Relaxed structures from a DFT study of the gas-phase reaction HfI4 + C6H5OH → Hf(OC6H5)I3 + HI; second reactant: a molecular model of a phenolic hydroxyl, surface modeled: an oxidised carbon mask, or a resist

They can include metastable forms and fragments. Learned potentials proposed many of the starting structures.

A free molecule (6 C, 5 H, 1 Hf, 3 I and 1 O atoms, singlet), relaxed in ωB97X-D3(BJ):
16
pbc="F F F"
Hf -1.07 -2.77 -1.43
I -3.536 -3.245 -0.548
I -1.073 -2.339 -4.057
I 0.545 -4.794 -0.818
O -0.431 -1.216 -0.587
C 0.001 -0.059 -0.006
C -0.447 0.275 1.273
H -1.137 -0.395 1.792
C -0.004 1.461 1.859
H -0.351 1.728 2.861
C 0.876 2.303 1.176
H 1.221 3.23 1.64
C 1.314 1.955 -0.104
H 2.003 2.61 -0.645
C 0.879 0.772 -0.703
H 1.21 0.484 -1.704

The reactants' complex (6 C, 6 H, 1 Hf, 4 I and 1 O atoms, singlet), relaxed in ωB97X-D3(BJ):
18
pbc="F F F"
Hf 1.928 0.354 2.466
I 3.859 -0.634 0.909
I 0.648 -1.307 4.19
I 3.448 1.501 4.321
I 0.715 2.544 1.548
O 0.413 -0.783 1.074
H -0.145 -1.337 1.643
C -0.249 -0.445 -0.115
C 0.519 -0.072 -1.212
H 1.608 -0.066 -1.138
C -0.135 0.29 -2.39
H 0.457 0.588 -3.259
C -1.529 0.27 -2.464
H -2.033 0.553 -3.391
C -2.278 -0.112 -1.349
H -3.37 -0.127 -1.398
C -1.639 -0.468 -0.16
H -2.217 -0.748 0.725
